Relaxed point defects in CaBi2O6 (P-31m)

Each is one defect in a periodic cell, named by the atoms that it adds and removes. Nearby atoms may have rearranged, and its site needn't be the most stable one. Unless it was free, the lattice is the bulk crystal's, which may come from another functional.

One interstitial Ga atom (Bi12Ca6GaO36, charge +3), loosely relaxed in r2SCAN:
55
Lattice="0 -9.5856 0 -8.3013 -4.7928 0 0 0 -10.002" pbc="T T T"
O -6.461 -11.346 -8.772
O -1.059 -7.915 -8.755
O -0.794 -4.711 -8.764
O -3.517 -9.559 -8.651
O -3.805 -3.049 -8.659
O -0.993 -1.761 -8.652
O -6.508 -7.933 -8.557
O -3.717 -6.467 -8.558
O -6.384 -4.782 -8.561
Bi -0.004 -6.387 -7.883
Bi -5.539 -12.771 -7.466
Bi -2.772 -11.181 -7.528
Bi -2.757 -7.996 -7.458
Bi -5.536 -6.391 -7.457
Bi -0.013 -3.199 -7.462
O -4.559 -11.282 -6.359
O -1.796 -3.096 -6.359
O -7.44 -12.483 -6.325
O -7.604 -9.782 -6.326
O -1.966 -9.591 -6.349
O -4.476 -7.797 -6.274
O -7.287 -6.598 -6.28
O -1.559 -6.487 -6.319
O -4.841 -4.767 -6.282
Ca -5.427 -9.522 -5.026
Ga -0.002 -6.391 -5.014
Ca -2.882 -4.729 -5.022
Ca -0.002 -0.127 -5.02
O -3.465 -9.561 -3.764
O -3.827 -3.004 -3.769
O -1.021 -1.811 -3.768
O -6.747 -11.275 -3.716
O -6.516 -7.889 -3.687
O -0.86 -7.698 -3.713
O -3.749 -6.487 -3.685
O -0.699 -4.997 -3.715
O -6.342 -4.794 -3.691
Bi -5.547 -12.784 -2.587
Bi -2.769 -11.181 -2.584
Bi -8.296 -7.998 -2.583
Bi -2.767 -7.977 -2.581
Bi -5.539 -6.389 -2.52
Bi -0.002 -6.392 -2.15
O -4.589 -11.259 -1.483
O -1.923 -9.571 -1.481
O -1.796 -3.134 -1.481
O -4.506 -7.846 -1.397
O -7.318 -6.553 -1.399
O -4.791 -4.767 -1.396
O -7.239 -12.706 -1.278
O -7.517 -9.504 -1.276
O -1.851 -6.549 -1.273
Ca -5.425 -9.521 -0.022
Ca -2.882 -4.73 -0.021
Ca -0.002 -0.126 -0.019

One interstitial Ga atom (Bi12Ca6GaO36, charge +1), loosely relaxed in r2SCAN:
55
Lattice="0 -9.5856 0 -8.3013 -4.7928 0 0 0 -10.002" pbc="T T T"
O -6.426 -11.319 -8.781
O -1.052 -7.95 -8.775
O -0.824 -4.699 -8.77
O -3.528 -9.567 -8.633
O -6.51 -7.932 -8.572
O -3.719 -6.464 -8.577
O -6.388 -4.777 -8.569
O -3.792 -3.056 -8.642
O -0.995 -1.749 -8.634
Bi 0.001 -6.39 -7.923
Bi -5.543 -12.764 -7.458
Bi -2.772 -11.181 -7.503
Bi -2.748 -7.992 -7.459
Bi -5.537 -6.39 -7.473
Bi -0.015 -3.21 -7.455
O -7.452 -12.491 -6.321
O -4.556 -11.278 -6.333
O -7.593 -9.794 -6.327
O -1.964 -9.593 -6.333
O -4.488 -7.81 -6.284
O -7.29 -6.584 -6.285
O -1.555 -6.475 -6.323
O -4.825 -4.777 -6.292
O -1.8 -3.098 -6.334
Ca -5.427 -9.524 -5.024
Ga 0 -6.389 -5.019
Ca -2.879 -4.733 -5.021
Ca -0.003 -0.118 -5.02
O -3.482 -9.566 -3.751
O -3.818 -3.019 -3.761
O -1.018 -1.789 -3.759
O -6.748 -11.261 -3.717
O -6.507 -7.888 -3.71
O -0.852 -7.701 -3.72
O -3.752 -6.479 -3.703
O -0.707 -5.001 -3.723
O -6.346 -4.796 -3.707
Bi -5.555 -12.783 -2.585
Bi -2.772 -11.184 -2.572
Bi -8.292 -8.004 -2.591
Bi -2.763 -7.971 -2.579
Bi -5.536 -6.388 -2.54
Bi -0.006 -6.391 -2.121
O -4.59 -11.259 -1.464
O -1.924 -9.576 -1.467
O -1.796 -3.141 -1.473
O -4.517 -7.851 -1.404
O -7.316 -6.543 -1.411
O -4.783 -4.775 -1.407
O -7.249 -12.743 -1.27
O -7.483 -9.494 -1.275
O -1.88 -6.518 -1.264
Ca -5.415 -9.514 -0.023
Ca -2.893 -4.719 -0.019
Ca -0.002 -0.145 -0.02

One interstitial Ga atom (Bi12Ca6GaO36, charge +2, atomic moments summing to 0.8 μB), loosely relaxed in r2SCAN:
55
Lattice="0 -9.5856 0 -8.3013 -4.7928 0 0 0 -10.002" pbc="T T T"
O -6.446 -11.332 -8.775
O -1.056 -7.927 -8.768
O -0.807 -4.707 -8.767
O -3.8 -3.052 -8.653
O -3.52 -9.562 -8.646
O -6.507 -7.933 -8.563
O -3.717 -6.463 -8.566
O -6.387 -4.779 -8.563
O -0.993 -1.756 -8.647
Bi -0.002 -6.389 -7.899
Bi -5.541 -12.766 -7.463
Bi -2.771 -11.181 -7.519
Bi -2.752 -7.993 -7.461
Bi -5.536 -6.391 -7.465
Bi -0.014 -3.204 -7.461
O -7.447 -12.487 -6.321
O -4.556 -11.278 -6.348
O -7.6 -9.788 -6.324
O -1.962 -9.592 -6.346
O -4.481 -7.803 -6.279
O -7.289 -6.592 -6.282
O -1.557 -6.481 -6.32
O -4.835 -4.77 -6.286
O -1.799 -3.098 -6.349
Ca -5.427 -9.522 -5.025
Ga -0.002 -6.391 -5.016
Ca -2.88 -4.731 -5.022
Ca -0.003 -0.124 -5.02
O -3.47 -9.563 -3.76
O -3.824 -3.011 -3.766
O -1.019 -1.803 -3.766
O -6.747 -11.268 -3.716
O -6.511 -7.89 -3.695
O -0.856 -7.7 -3.716
O -3.751 -6.482 -3.692
O -0.703 -4.999 -3.717
O -6.345 -4.796 -3.697
Bi -5.552 -12.784 -2.585
Bi -8.294 -8.001 -2.585
Bi -2.764 -7.973 -2.58
Bi -2.769 -1.598 -2.579
Bi -5.538 -6.389 -2.527
Bi -0.005 -6.393 -2.136
O -4.589 -11.257 -1.477
O -1.922 -9.573 -1.477
O -1.798 -3.138 -1.477
O -4.51 -7.85 -1.4
O -7.318 -6.548 -1.404
O -4.788 -4.77 -1.4
O -7.243 -12.722 -1.271
O -7.503 -9.5 -1.273
O -1.864 -6.536 -1.267
Ca -5.421 -9.518 -0.023
Ca -2.887 -4.725 -0.02
Ca -0.002 -0.134 -0.021
